Relaxed surfaces of AlAs (F-43m)

Miller indices refer to the conventional cell with roughly a = 5.7 Å. A slab's termination, or an adsorbate's site, needn't be the most stable one. Unless it was free, the lattice is the bulk crystal's, which may come from another functional.

A (110) slab (4 Al and 4 As atoms), relaxed in r2SCAN:
8
Lattice="4.0152 0 0 0 5.6784 0 0 0 19.9429" pbc="T T F"
As 2.008 1.431 6.738
Al 0 0.283 7.448
Al 2.008 2.687 8.847
As 0 4.119 9.017
As 2.008 1.28 10.926
Al 0 5.526 11.095
Al 2.008 3.122 12.494
As 0 4.27 13.205

A (110) slab with O added as an adsorbate (8 Al, 8 As and 1 O atoms), relaxed in r2SCAN with the first 8 atoms held:
17
Lattice="4.0152 5.6784 0 -4.0152 5.6784 0 0 0 19.9429" pbc="T T F"
As -2.008 7.109 5.488
As 2.008 7.109 5.488
Al 0 0.283 6.198
Al 0 5.961 6.198
Al -2.008 8.365 7.597
Al 2.008 8.365 7.597
As 0 4.119 7.767
As 0 9.797 7.767
Al 0.091 5.604 9.742
As -2.01 6.945 9.742
As 2.07 7.031 9.693
Al 0.009 11.154 9.891
O 0.551 4.38 10.938
Al 1.801 3.112 11.361
Al 1.811 8.607 11.535
As -0.148 9.927 12.02
As -0.175 3.77 12.686

A (110) slab with O added as an adsorbate (8 Al, 8 As and 1 O atoms), relaxed in r2SCAN with the first 8 atoms held:
17
Lattice="4.0152 5.6784 0 -4.0152 5.6784 0 0 0 19.9429" pbc="T T F"
As -2.008 7.109 5.488
As 2.008 7.109 5.488
Al 0 0.283 6.198
Al 0 5.961 6.198
Al -2.008 8.365 7.597
Al 2.008 8.365 7.597
As 0 4.119 7.767
As 0 9.797 7.767
As 2.016 6.916 9.635
As -1.96 7.008 9.697
Al 0.011 5.491 9.842
Al 0.064 11.231 9.842
Al 2.235 3.226 11.215
Al 1.868 8.534 11.399
As 0.158 10.061 11.991
As 0.338 4.444 12.1
O -0.716 2.968 12.304

A (110) slab (8 Al and 8 As atoms), relaxed in r2SCAN with the first 8 atoms held:
16
Lattice="4.0152 5.6784 0 -4.0152 5.6784 0 0 0 19.9429" pbc="T T F"
As -2.008 7.109 5.488
As 2.008 7.109 5.488
Al 0 0.283 6.198
Al 0 5.961 6.198
Al -2.008 8.365 7.597
Al 2.008 8.365 7.597
As 0 4.119 7.767
As 0 9.797 7.767
As -2.005 6.963 9.675
As 2.011 6.963 9.675
Al 0.003 5.531 9.847
Al 0.003 11.208 9.844
Al -1.999 3.13 11.243
Al 2.01 3.13 11.241
As 0.006 4.282 11.961
As 0.005 9.954 11.956

A (110) slab with S added as an adsorbate (8 Al, 8 As and 1 S atoms), relaxed in r2SCAN with the first 8 atoms held:
17
Lattice="4.0152 5.6784 0 -4.0152 5.6784 0 0 0 19.9429" pbc="T T F"
As -2.008 7.109 5.488
As 2.008 7.109 5.488
Al 0 0.283 6.198
Al 0 5.961 6.198
Al -2.008 8.365 7.597
Al 2.008 8.365 7.597
As 0 4.119 7.767
As 0 9.797 7.767
As 2.062 6.953 9.645
Al 0.004 5.552 9.743
As -2.009 7.042 9.736
Al 0.059 11.156 9.889
Al 2.056 3.244 11.351
Al 1.075 7.854 11.648
As -0.073 4.312 11.85
As 0.057 9.982 12.059
S 0.476 6.215 13.032

A (110) slab with S added as an adsorbate (8 Al, 8 As and 1 S atoms), relaxed in r2SCAN with the first 8 atoms held:
17
Lattice="4.0152 5.6784 0 -4.0152 5.6784 0 0 0 19.9429" pbc="T T F"
As -2.008 7.109 5.488
As 2.008 7.109 5.488
Al 0 0.283 6.198
Al 0 5.961 6.198
Al -2.008 8.365 7.597
Al 2.008 8.365 7.597
As 0 4.119 7.767
As 0 9.797 7.767
As -1.951 6.926 9.656
As 1.978 7.037 9.689
Al -0.036 11.267 9.75
Al 0.061 5.465 9.894
Al -1.92 3.139 11.378
Al -1.936 8.494 11.488
As 0.193 4.215 12.033
As 0.506 10.543 12.025
S -0.08 8.376 12.739
